Relaxed structures from a DFT study of randomly placed Si atoms on Ti sites in Ti5Si3 (P63/mcm); 6.2 per 100 lattice sites, or 10% of the Ti sites

They can include metastable forms, forms that only their symmetry keeps from distorting, and reference structures, such as a clean host or a free molecule. Many lattices were held, and may come from another functional. Learned potentials proposed many of the starting structures, and made any amorphous part.

A periodic cell (84 Si and 108 Ti atoms), relaxed in PBEsol with the lattice free:
192
Lattice="11.0894 -6.3757 -0.0048 7.3784 12.7263 -0.0549 -0.0332 -0.0463 15.1321" pbc="T T T"
Ti 11.125 -2.112 -0.017
Ti 3.65 2.129 -0.001
Ti 11.064 2.165 -0.026
Si 14.83 4.119 -0.043
Ti 14.757 8.427 -0.003
Si 6.599 6.369 0.97
Si 14.023 6.335 1.123
Ti 11.948 7.872 1.142
Si 9.673 -3.869 1.167
Si 5.906 -2.506 1.174
Si 10.252 -0.002 1.22
Ti 12.884 0.015 1.232
Ti 15.671 1.547 1.178
Ti 8.27 1.579 1.161
Si 5.911 2.544 1.22
Si 13.277 2.503 1.246
Ti 16.631 6.339 1.217
Si 9.602 8.843 1.215
Ti 8.288 11.139 1.157
Si 13.322 -2.485 1.302
Ti 8.294 -1.622 1.324
Si 2.916 -0.013 1.271
Ti 5.575 0.005 1.256
Ti 0.926 1.572 1.256
Si 9.607 3.851 1.339
Ti 11.958 4.846 1.34
Ti 4.589 4.855 1.325
Ti 9.191 6.348 1.258
Si 5.944 10.19 1.276
Ti 14.734 4.299 2.405
Si 7.481 -4.146 2.504
Ti 11.037 -2.127 2.524
Ti 3.714 2.14 2.528
Ti 11.08 2.095 2.519
Ti 7.325 4.357 2.503
Ti 7.369 8.345 2.467
Ti 11.12 10.541 2.453
Si 8.821 2.553 3.541
Si 16.224 2.575 3.644
Ti 6.435 -1.669 3.747
Ti 13.898 1.503 3.674
Si 15.596 6.336 3.705
Si 5.392 6.462 3.747
Ti 10.18 7.861 3.72
Si 12.533 8.782 3.693
Si 8.839 10.173 3.683
Ti 6.494 11.169 3.734
Ti 10.186 -4.779 3.758
Si 12.545 -3.852 3.756
Ti 1.836 -0.011 3.774
Si 4.491 -0.024 3.768
Ti 9.162 0.016 3.757
Si 11.847 -0.002 3.821
Ti 6.475 1.572 3.79
Si 12.561 3.739 3.825
Si 5.189 3.867 3.808
Ti 2.812 4.84 3.831
Si 8.856 -2.492 3.862
Ti 10.207 4.777 3.878
Si 12.697 6.203 3.945
Si 8.193 6.318 3.864
Ti 14.751 8.407 4.925
Ti 3.686 2.138 5.032
Ti 10.944 2.136 5.038
Ti 14.803 4.247 5.002
Ti 7.354 8.483 4.996
Ti 11.081 10.551 4.973
Ti 11.103 -2.115 5.068
Ti 7.479 4.122 5.12
Si 8.143 1.291 6.121
Si 13.262 2.496 6.078
Ti 15.652 1.509 6.181
Ti 16.614 6.333 6.209
Si 6.598 6.352 6.21
Ti 11.989 7.873 6.215
Ti 8.292 11.127 6.24
Ti 11.992 -4.792 6.28
Si 9.598 -3.866 6.313
Si 5.947 -2.566 6.311
Ti 8.284 -1.587 6.297
Si 2.908 -0.01 6.275
Ti 5.591 -0.037 6.294
Si 10.278 0.022 6.307
Si 5.907 2.49 6.298
Ti 4.632 4.775 6.259
Ti 9.172 6.339 6.33
Si 9.601 8.827 6.261
Si 5.923 10.193 6.282
Ti 12.907 0.015 6.416
Si 2.253 3.883 6.369
Si 9.682 3.868 6.401
Ti 12.026 4.776 6.352
Si 14.025 6.322 6.395
Ti 3.709 -2.128 7.535
Ti 14.726 4.109 7.499
Si 7.327 4.3 7.539
Ti 11.083 -2.076 7.561
Ti 3.723 2.111 7.562
Ti 7.346 8.436 7.577
Ti 14.758 8.442 7.573
Ti 11.118 2.106 7.657
Si 14.051 1.43 8.615
Si 8.86 -2.589 8.718
Si 15.553 6.241 8.724
Ti 5.481 6.298 8.701
Si 12.489 8.83 8.706
Si 8.876 10.235 8.714
Ti 10.184 -4.843 8.806
Si 12.54 -3.842 8.808
Ti 6.474 -1.626 8.846
Ti 9.056 -0.053 8.784
Ti 1.844 0.008 8.805
Si 4.5 -0.017 8.846
Ti 6.485 1.569 8.788
Si 8.875 2.506 8.806
Si 5.127 3.823 8.785
Si 12.518 3.881 8.827
Ti 10.158 4.8 8.845
Si 8.138 6.346 8.793
Ti 12.912 6.338 8.821
Ti 10.162 7.9 8.772
Si 5.169 8.829 8.828
Ti 6.469 11.107 8.792
Ti 13.896 -1.49 8.92
Si 11.822 0.022 8.933
Ti 7.403 4.199 9.96
Si 14.691 8.313 10.012
Si 7.547 8.542 10.02
Ti 3.734 -2.183 10.072
Ti 10.991 -2.146 10.074
Ti 3.684 2.14 10.085
Si 11.063 2.229 10.105
Ti 14.743 4.116 10.066
Si 6.501 6.28 11.141
Ti 15.522 1.382 11.232
Si 9.627 -3.972 11.283
Si 5.941 -2.563 11.343
Si 2.921 -0.03 11.324
Ti 5.613 -0.043 11.341
Si 10.312 -0.02 11.274
Ti 0.88 1.484 11.319
Ti 8.277 1.505 11.308
Si 5.946 2.458 11.284
Ti 11.953 4.758 11.323
Ti 16.628 6.237 11.297
Ti 9.189 6.331 11.329
Si 13.983 6.256 11.342
Ti 11.991 7.875 11.282
Si 9.668 8.836 11.327
Si 5.852 10.104 11.334
Ti 8.278 11.092 11.266
Si 13.191 -2.597 11.372
Si 8.297 -1.414 11.422
Ti 12.964 -0.063 11.425
Si 9.537 3.851 11.363
Si 4.392 4.737 11.431
Si 13.281 2.511 11.477
Ti 7.358 8.351 12.44
Ti 7.409 -4.26 12.533
Ti 11.008 2.057 12.517
Ti 3.711 -2.152 12.605
Ti 10.955 -2.182 12.609
Ti 3.714 2.128 12.603
Ti 7.282 4.232 12.565
Ti 14.749 4.194 12.667
Ti 5.462 6.29 13.686
Si 5.139 8.774 13.724
Si 8.795 10.155 13.745
Ti 10.135 -4.847 13.796
Si 12.506 -3.915 13.804
Ti 6.466 -1.628 13.84
Ti 1.809 -0.055 13.844
Ti 9.139 -0.072 13.81
Ti 6.419 1.593 13.826
Si 8.797 2.456 13.779
Si 12.463 3.797 13.82
Ti 12.873 6.325 13.758
Si 15.512 6.34 13.804
Ti 10.145 7.878 13.792
Si 12.53 8.813 13.816
Ti 6.432 11.093 13.796
Ti 13.821 -1.599 13.87
Si 4.471 -0.028 13.858
Si 11.807 -0.027 13.859
Ti 13.8 1.56 13.897
Ti 10.125 4.755 13.873
Si 8.115 6.325 13.897
Si 8.809 -2.607 14.04
Si 5.107 3.814 14.017
Ti 7.32 8.494 15.048
Ti 11.01 10.546 15.048
Ti 7.4 4.16 15.094

A periodic cell (84 Si and 108 Ti atoms), relaxed in PBEsol with the lattice free:
192
Lattice="-11.067 6.4341 0.0223 0.0522 0.0372 -15.1986 -7.2978 -12.7468 -5.0099" pbc="T T T"
Si -8.704 -10.22 -19.032
Ti -10.014 -7.909 -18.962
Si -15.411 -6.275 -18.957
Si -12.333 -8.833 -18.936
Ti -12.724 -6.285 -18.927
Ti -17.364 -4.674 -18.929
Ti -7.251 -8.455 -17.784
Ti -14.618 -8.397 -17.75
Ti -14.579 -4.158 -17.662
Ti -7.223 -4.335 -17.647
Ti -10.891 -1.993 -17.614
Ti -8.171 -11.137 -16.469
Ti -9.105 -6.342 -16.451
Ti -4.592 -4.605 -16.507
Si -2.226 -3.805 -16.493
Si -9.48 -8.845 -16.443
Ti -11.844 -7.897 -16.429
Si -6.431 -6.392 -16.395
Ti -16.466 -6.291 -16.444
Si -13.819 -6.3 -16.413
Ti -11.847 -4.715 -16.399
Si -16.875 -3.781 -16.431
Si -9.485 -3.818 -16.417
Si -13.14 -2.422 -16.354
Ti -15.521 -1.516 -16.39
Ti -12.954 0.114 -16.406
Si -10.379 0.205 -16.269
Si -6.169 -2.445 -16.211
Si -8.348 -1.063 -16.226
Ti -10.969 -10.564 -15.156
Ti -7.254 -8.498 -15.166
Ti -14.603 -8.408 -15.162
Ti -3.692 -2.097 -15.24
Ti -7.328 -4.34 -15.093
Ti -14.653 -4.176 -15.144
Ti -10.901 -2.047 -15.054
Ti -11.07 2.382 -15.131
Ti -2.735 -4.75 -13.973
Si -4.492 0.043 -13.988
Ti -1.828 0.011 -13.977
Ti -6.43 1.686 -13.954
Si -8.725 -10.224 -13.873
Ti -10.04 -7.944 -13.908
Ti -5.4 -6.357 -13.875
Si -15.441 -6.299 -13.881
Ti -12.788 -6.302 -13.852
Ti -10.038 -4.787 -13.915
Ti -17.424 -4.713 -13.887
Si -12.42 -3.801 -13.881
Si -5.097 -3.821 -13.905
Ti -13.736 -1.514 -13.882
Si -11.787 0.138 -13.943
Si -8.834 2.616 -13.861
Ti -10.191 4.946 -13.896
Si -12.413 -8.798 -13.843
Si -8.067 -6.4 -13.831
Si -8.754 -2.521 -13.789
Si -16.09 -2.433 -13.843
Ti -6.459 -1.526 -13.816
Ti -9.142 0.084 -13.842
Si -1.472 -2.487 -13.748
Ti -3.708 -2.052 -12.653
Ti -3.628 2.13 -12.686
Ti -7.254 -8.505 -12.606
Ti -14.628 -4.184 -12.589
Ti -7.32 -4.239 -12.589
Si -11.003 -2.015 -12.617
Ti -11.034 2.172 -12.601
Si -9.49 -8.907 -11.43
Si -6.494 -6.389 -11.353
Ti -4.561 -4.743 -11.362
Si -2.211 -3.822 -11.435
Si -5.883 -2.47 -11.357
Si -13.224 -2.447 -11.41
Ti -8.227 -1.52 -11.362
Ti -5.537 0.049 -11.407
Si -2.869 0.027 -11.368
Ti -8.247 1.655 -11.426
Si -5.887 2.581 -11.447
Si -9.559 3.943 -11.369
Ti -8.2 -11.176 -11.312
Ti -11.811 -7.848 -11.286
Ti -9.155 -6.377 -11.321
Ti -16.498 -6.301 -11.334
Si -13.862 -6.326 -11.274
Ti -11.92 -4.69 -11.331
Si -16.888 -3.805 -11.329
Si -9.513 -3.839 -11.338
Ti -0.873 -1.552 -11.317
Ti -15.559 -1.501 -11.289
Ti -12.902 0.077 -11.334
Si -10.229 0.094 -11.3
Ti -11.031 -2.092 -10.177
Ti -7.288 -8.522 -10.061
Ti -7.271 -4.284 -10.086
Ti -3.64 -2.114 -10.086
Ti -11.072 2.204 -10.084
Ti -14.634 -4.149 -10.046
Si -8.831 -2.551 -9.058
Si -8.8 2.631 -9.002
Ti -6.445 -1.598 -8.893
Si -11.734 0.009 -8.868
Si -4.474 0.028 -8.887
Ti -6.43 1.689 -8.914
Si -8.719 -10.272 -8.796
Si -12.491 -8.939 -8.803
Si -5.092 -8.883 -8.763
Si -10.121 -7.977 -8.776
Ti -12.737 -6.367 -8.767
Si -8.032 -6.402 -8.803
Ti -5.393 -6.356 -8.784
Si -15.402 -6.306 -8.794
Ti -10.067 -4.862 -8.817
Ti -17.405 -4.714 -8.797
Si -12.372 -3.837 -8.794
Si -5.066 -3.841 -8.795
Si -1.437 -2.533 -8.764
Si -13.868 -1.455 -8.785
Ti -1.823 0 -8.832
Ti -9.053 0.056 -8.802
Ti -13.803 1.55 -8.826
Ti -10.137 4.875 -8.813
Ti -7.341 -4.207 -7.589
Ti -10.926 2.105 -7.566
Ti -3.693 2.16 -7.625
Ti -7.387 4.33 -7.599
Ti -7.29 -8.489 -7.455
Ti -14.588 -4.119 -7.523
Ti -10.919 -2.059 -7.539
Ti -3.68 -2.101 -7.484
Ti -14.636 -8.415 -7.439
Si -8.261 -1.693 -6.808
Si -8.101 1.816 -6.587
Ti -5.781 0.128 -6.512
Ti -8.184 -11.346 -6.374
Si -2.945 0.046 -6.361
Si -13.171 2.53 -6.363
Si -5.837 2.684 -6.358
Ti -11.846 -7.956 -6.311
Ti -9.164 -6.431 -6.338
Ti -16.541 -6.288 -6.276
Si -13.858 -6.294 -6.28
Si -6.483 -6.278 -6.262
Ti -11.901 -4.732 -6.279
Si -9.564 -3.929 -6.318
Si -16.875 -3.792 -6.286
Si -5.905 -2.426 -6.339
Ti -0.94 -1.56 -6.296
Ti -15.497 -1.457 -6.268
Ti -12.799 0.03 -6.304
Si -9.643 3.991 -6.313
Si -9.496 -8.993 -6.247
Ti -4.553 -4.616 -6.221
Si -10.127 0.067 -6.157
Si -13.113 -2.468 -6.085
Ti -3.684 2.11 -5.082
Si -14.562 -8.489 -4.996
Si -7.188 -8.417 -5.019
Ti -14.68 -4.206 -5.003
Ti -7.33 -4.088 -5.008
Si -3.453 -2.239 -4.99
Ti -10.764 -2.08 -4.957
Ti -10.971 2.203 -4.994
Ti -7.421 4.233 -5.026
Si -7.049 -1.009 -4.581
Si -4.58 -0.072 -3.902
Ti -6.567 1.556 -3.94
Si -8.096 -6.324 -3.837
Si -5.099 -3.886 -3.789
Si -12.394 -3.781 -3.774
Ti -1.849 -0.015 -3.835
Ti -13.751 1.59 -3.808
Si -12.49 3.886 -3.78
Ti -5.405 -6.364 -3.733
Ti -10.017 -4.68 -3.74
Si -16.066 -2.442 -3.714
Ti -13.725 -1.516 -3.675
Si -11.754 0.053 -3.74
Ti -10.166 4.887 -3.746
Si -8.838 2.613 -3.556
Si -8.639 -2.469 -3.419
Ti -9.138 0.071 -3.423
Ti -3.7 1.999 -2.58
Ti -11.125 2.23 -2.466
Si -4.334 -2.054 -2.444
Si -2.98 -0.087 -1.312
Ti -5.733 -0.018 -1.324
Si -5.91 2.49 -1.349
Si -9.554 3.923 -1.229
Ti -8.326 1.637 -1.128
Si -11.814 4.935 -1.117
Ti -3.703 2.111 -0.041

A periodic cell (84 Si and 108 Ti atoms), relaxed in PBEsol with the lattice free:
192
Lattice="11.1358 -6.4368 5.0543 7.3164 12.6607 -0.0331 -0.0178 -0.0293 15.1649" pbc="T T T"
Si 2.919 -0.005 1.006
Si 2.207 3.819 1.247
Ti 4.592 4.781 1.19
Ti 4.565 7.819 1.262
Si 5.874 10.063 1.322
Ti 8.215 11.133 1.348
Si 6.639 6.303 1.407
Ti 3.645 -2.045 2.509
Ti 3.62 1.99 2.484
Ti 7.431 4.135 2.507
Ti 7.368 8.457 2.62
Si 5.143 3.75 3.602
Si 8.142 6.254 3.716
Si 12.404 8.788 3.679
Si 8.855 -2.526 3.769
Ti 6.487 -1.62 3.822
Ti 9.257 -0.062 3.796
Si 4.543 -0.037 3.815
Ti 6.499 1.528 3.797
Si 8.874 2.436 3.824
Ti 10.206 4.733 3.791
Ti 2.798 4.784 3.794
Ti 12.853 6.236 3.788
Ti 5.465 6.271 3.823
Ti 10.06 7.912 3.799
Si 1.813 0.033 3.863
Si 8.781 10.193 3.854
Si 12.584 3.71 4
Ti 11.048 -2.361 5.028
Ti 3.694 2.079 5.016
Ti 7.319 4.185 5.016
Si 7.345 8.352 5.05
Si 14.529 8.461 5.016
Ti 11.027 10.503 5.048
Ti 11.08 2.003 5.128
Ti 14.886 4.286 5.052
Ti 11.893 -5.009 6.134
Ti 8.337 -1.691 6.245
Ti 5.56 -0.058 6.249
Si 13.386 2.444 6.221
Ti 11.887 7.832 6.247
Si 10.322 -0.155 6.273
Ti 12.938 -0.108 6.343
Ti 8.28 1.423 6.309
Ti 0.891 1.461 6.252
Si 5.952 2.404 6.293
Si 2.19 3.777 6.261
Si 9.557 3.755 6.254
Si 4.535 4.702 6.291
Si 6.547 6.246 6.292
Si 13.842 6.239 6.268
Ti 9.195 6.258 6.306
Si 9.564 8.793 6.326
Ti 8.253 11.112 6.302
Si 9.596 -3.947 6.391
Si 5.923 -2.532 6.422
Si 2.973 -0.014 6.436
Ti 11.936 4.663 6.37
Si 16.844 6.053 6.541
Ti 14.715 8.278 7.477
Ti 7.306 8.387 7.493
Ti 11.15 -2.203 7.569
Si 11.119 2.03 7.564
Ti 3.688 2.185 7.553
Ti 7.392 4.115 7.583
Ti 14.752 4.19 7.582
Ti 11.004 10.495 7.57
Si 8.899 -2.669 8.647
Si 4.43 -0.011 8.679
Si 12.582 -3.91 8.812
Ti 9.261 -0.171 8.85
Ti 6.426 1.529 8.799
Ti 13.844 1.508 8.805
Si 8.808 2.361 8.84
Si 16.217 2.39 8.8
Si 1.456 2.467 8.816
Ti 10.119 4.693 8.832
Ti 2.812 4.783 8.78
Ti 5.484 6.293 8.765
Ti 12.888 6.283 8.768
Ti 10.13 7.858 8.805
Si 12.511 8.794 8.764
Si 8.77 10.129 8.814
Ti 10.215 -4.909 8.898
Ti 6.553 -1.53 8.908
Si 11.893 -0.146 8.873
Ti 1.83 -0.024 8.866
Si 12.53 3.789 8.863
Ti 17.561 4.73 8.879
Si 8.122 6.292 8.869
Si 5.154 3.789 8.954
Si 15.488 6.249 9.004
Ti 11.067 2.008 10.012
Ti 7.41 -4.231 10.089
Ti 3.741 -2.109 10.103
Ti 3.659 2.058 10.079
Ti 7.407 4.13 10.091
Ti 14.797 4.074 10.104
Ti 7.309 8.449 10.087
Ti 11.073 -2.268 10.166
Si 8.309 -1.65 11.096
Si 6.619 6.282 11.203
Si 10.347 -0.119 11.334
Ti 13.014 -0.111 11.337
Si 2.836 -0.024 11.345
Ti 8.168 1.255 11.34
Si 5.886 2.518 11.314
Ti 11.956 4.668 11.312
Si 13.965 6.265 11.307
Ti 11.937 7.816 11.315
Si 9.571 8.774 11.324
Ti 8.23 11.03 11.318
Si 9.649 -3.979 11.358
Si 5.928 -2.562 11.405
Si 5.475 0.062 11.364
Ti 15.626 1.364 11.357
Si 13.284 2.404 11.391
Si 9.592 3.685 11.39
Si 16.995 3.711 11.366
Si 2.211 3.823 11.358
Ti 4.57 4.786 11.387
Ti 9.222 6.243 11.396
Ti 16.586 6.214 11.425
Ti 4.582 7.837 11.386
Ti 7.445 -4.249 12.648
Si 11.157 -2.269 12.63
Ti 3.691 -2.113 12.636
Ti 11.047 1.936 12.604
Ti 3.704 2.065 12.604
Ti 14.772 4.132 12.629
Ti 7.374 4.183 12.615
Ti 7.315 8.355 12.63
Si 12.531 3.71 13.74
Ti 10.179 -4.851 13.836
Ti 6.525 -1.545 13.835
Ti 1.795 0.009 13.757
Si 8.821 2.399 13.847
Si 1.529 2.567 13.809
Ti 10.087 7.909 13.838
Si 12.476 8.763 13.842
Ti 9.249 -0.101 13.906
Si 11.906 -0.087 13.874
Ti 6.425 1.504 13.873
Ti 13.846 1.488 13.934
Si 16.218 2.367 13.889
Si 5.162 3.813 13.857
Ti 10.189 4.689 13.908
Ti 17.538 4.66 13.892
Ti 2.825 4.848 13.876
Ti 12.847 6.238 13.885
Si 15.519 6.243 13.898
Si 8.198 6.268 13.906
Si 5.474 6.373 13.903
Si 8.722 10.162 13.905
Si 4.403 -0.038 14.036
Si 8.84 -2.634 14.07
Ti 11.133 -2.196 15.071
Ti 11.103 2.046 15.145
Ti 3.68 2.153 15.126
Ti 11.012 10.445 15.119
Ti 14.733 4.102 15.157
Ti 7.391 4.161 15.159
Ti 14.632 8.312 15.155
Ti 7.307 8.363 15.185
Ti 11.991 -4.874 16.348
Si 9.593 -3.884 16.252
Si 10.29 -0.086 16.435
Ti 12.899 -0.126 16.379
Ti 8.275 1.469 16.399
Si 13.357 2.323 16.425
Si 9.611 3.723 16.416
Si 11.932 4.723 16.403
Ti 9.235 6.258 16.395
Ti 16.588 6.265 16.435
Ti 11.9 7.753 16.393
Si 9.539 8.776 16.399
Si 5.9 -2.581 16.455
Ti 8.29 -1.666 16.502
Ti 5.505 -0.065 16.48
Si 5.891 2.444 16.46
Si 16.986 3.732 16.474
Si 13.972 6.226 16.475
Ti 11.065 -2.258 17.646
Ti 11.128 2.055 17.714
Ti 14.714 4.084 17.709
Ti 7.386 -4.283 17.752
Si 10.479 -4.914 18.711
Ti 13.904 1.435 18.926
Si 15.475 6.315 18.878
Si 11.867 -0.134 18.963
Si 16.276 2.48 18.961
Ti 17.559 4.877 19.091

A periodic cell (72 Si and 120 Ti atoms), relaxed in PBEsol with the lattice free:
192
Lattice="11.1043 -6.4086 -0.0008 7.406 12.8228 -0.0007 -0.0011 -0.0002 15.232" pbc="T T T"
Ti 7.402 -4.272 0
Ti 3.701 -2.137 0
Ti 11.105 -2.135 0
Ti 3.701 2.138 0
Ti 11.105 2.14 0
Ti 7.404 4.275 0
Ti 14.808 4.276 -0.001
Ti 7.404 8.55 0
Si 9.651 -3.892 1.267
Si 5.949 -2.515 1.269
Ti 8.325 -1.595 1.269
Si 2.907 0.001 1.268
Ti 5.557 0.002 1.27
Si 10.31 0.002 1.267
Ti 12.961 0.003 1.27
Ti 0.924 1.599 1.268
Ti 8.327 1.601 1.268
Si 5.95 2.519 1.267
Si 13.354 2.52 1.267
Si 2.249 3.895 1.269
Si 9.652 3.896 1.269
Ti 4.624 4.815 1.269
Ti 12.028 4.816 1.269
Si 6.61 6.412 1.267
Ti 9.26 6.413 1.27
Si 14.013 6.413 1.267
Ti 16.663 6.414 1.27
Ti 4.627 8.011 1.268
Ti 12.03 8.012 1.267
Si 9.653 8.93 1.267
Si 5.952 10.306 1.269
Ti 8.327 11.227 1.269
Ti 7.403 -4.272 2.539
Ti 3.701 -2.136 2.539
Ti 11.104 -2.134 2.538
Ti 3.703 2.138 2.539
Ti 11.106 2.139 2.538
Ti 7.404 4.275 2.538
Ti 14.807 4.277 2.538
Ti 7.406 8.549 2.538
Ti 10.182 -4.812 3.808
Si 8.857 -2.517 3.807
Ti 6.481 -1.597 3.808
Ti 1.846 -0.001 3.807
Si 4.497 0.001 3.808
Ti 9.249 0.001 3.807
Si 11.9 0.002 3.808
Ti 6.482 1.598 3.808
Ti 13.885 1.599 3.808
Si 1.454 2.517 3.805
Si 8.857 2.518 3.805
Si 5.156 3.893 3.807
Si 12.56 3.894 3.807
Ti 2.78 4.813 3.809
Ti 10.184 4.814 3.808
Ti 5.549 6.411 3.807
Si 8.2 6.412 3.808
Ti 12.953 6.412 3.807
Si 15.604 6.413 3.808
Ti 10.185 8.009 3.808
Si 5.157 8.928 3.805
Si 12.56 8.93 3.805
Si 8.859 10.304 3.807
Ti 6.483 11.224 3.808
Ti 7.402 -4.272 5.078
Ti 3.701 -2.137 5.078
Ti 11.104 -2.136 5.077
Ti 3.701 2.138 5.078
Ti 11.105 2.139 5.077
Ti 7.404 4.274 5.077
Ti 14.807 4.276 5.077
Ti 7.404 8.55 5.077
Si 9.65 -3.891 6.345
Si 5.949 -2.515 6.346
Ti 8.325 -1.595 6.346
Si 2.906 0.001 6.345
Ti 5.557 0.002 6.348
Si 10.31 0.002 6.345
Ti 12.96 0.003 6.347
Ti 0.923 1.599 6.345
Ti 8.327 1.601 6.345
Si 5.95 2.519 6.345
Si 13.353 2.52 6.344
Si 2.248 3.895 6.346
Si 9.652 3.896 6.346
Ti 4.624 4.815 6.347
Ti 12.028 4.816 6.346
Si 6.609 6.412 6.345
Ti 9.26 6.413 6.347
Si 14.013 6.413 6.344
Ti 16.663 6.414 6.347
Ti 4.626 8.011 6.345
Ti 12.03 8.012 6.344
Si 9.653 8.93 6.344
Si 5.951 10.306 6.346
Ti 8.327 11.226 6.346
Ti 7.403 -4.272 7.616
Ti 3.7 -2.136 7.616
Ti 11.104 -2.134 7.616
Ti 3.702 2.137 7.616
Ti 11.106 2.139 7.616
Ti 7.403 4.275 7.616
Ti 14.807 4.277 7.616
Ti 7.405 8.549 7.616
Ti 10.182 -4.812 8.886
Si 8.856 -2.517 8.885
Ti 6.481 -1.597 8.886
Ti 1.845 -0.001 8.885
Si 4.496 0 8.886
Ti 9.249 0.001 8.884
Si 11.9 0.002 8.885
Ti 6.481 1.598 8.886
Ti 13.885 1.599 8.885
Si 1.453 2.517 8.883
Si 8.857 2.518 8.882
Si 5.156 3.893 8.885
Si 12.559 3.894 8.884
Ti 2.78 4.813 8.886
Ti 10.184 4.814 8.886
Ti 5.549 6.411 8.884
Si 8.2 6.412 8.885
Ti 12.952 6.412 8.884
Si 15.603 6.413 8.885
Ti 10.184 8.009 8.885
Si 5.156 8.928 8.883
Si 12.56 8.93 8.882
Si 8.859 10.304 8.884
Ti 6.483 11.224 8.886
Ti 7.401 -4.272 10.155
Ti 3.7 -2.137 10.155
Ti 11.104 -2.136 10.154
Ti 3.701 2.138 10.155
Ti 11.104 2.139 10.155
Ti 7.403 4.274 10.155
Ti 14.807 4.276 10.154
Ti 7.404 8.549 10.155
Si 9.65 -3.892 11.422
Si 5.949 -2.515 11.424
Ti 8.324 -1.595 11.424
Si 2.906 0 11.422
Ti 5.556 0.001 11.425
Si 10.31 0.002 11.422
Ti 12.96 0.003 11.425
Ti 0.923 1.599 11.423
Ti 8.327 1.6 11.422
Si 5.949 2.518 11.422
Si 13.353 2.52 11.422
Si 2.248 3.895 11.424
Si 9.652 3.896 11.423
Ti 4.624 4.815 11.424
Ti 12.027 4.816 11.424
Si 6.609 6.412 11.422
Ti 9.259 6.413 11.425
Si 14.013 6.413 11.422
Ti 16.663 6.414 11.424
Ti 4.626 8.01 11.422
Ti 12.03 8.012 11.422
Si 9.652 8.93 11.422
Si 5.951 10.306 11.423
Ti 8.327 11.226 11.424
Ti 7.403 -4.273 12.694
Ti 3.7 -2.136 12.694
Ti 11.104 -2.135 12.693
Ti 3.702 2.137 12.694
Ti 11.106 2.139 12.693
Ti 7.403 4.275 12.693
Ti 14.806 4.277 12.693
Ti 7.405 8.549 12.693
Ti 10.182 -4.812 13.963
Si 8.856 -2.517 13.962
Ti 6.48 -1.597 13.963
Ti 1.845 -0.001 13.962
Si 4.496 0 13.963
Ti 9.249 0.001 13.961
Si 11.9 0.002 13.963
Ti 6.481 1.598 13.963
Ti 13.884 1.599 13.962
Si 1.453 2.517 13.96
Si 8.857 2.518 13.96
Si 5.155 3.893 13.962
Si 12.559 3.894 13.962
Ti 2.78 4.812 13.963
Ti 10.183 4.814 13.963
Ti 5.548 6.411 13.961
Si 8.199 6.412 13.963
Ti 12.952 6.412 13.961
Si 15.603 6.413 13.962
Ti 10.184 8.009 13.963
Si 5.156 8.928 13.96
Si 12.56 8.93 13.959
Si 8.858 10.304 13.962
Ti 6.483 11.224 13.963
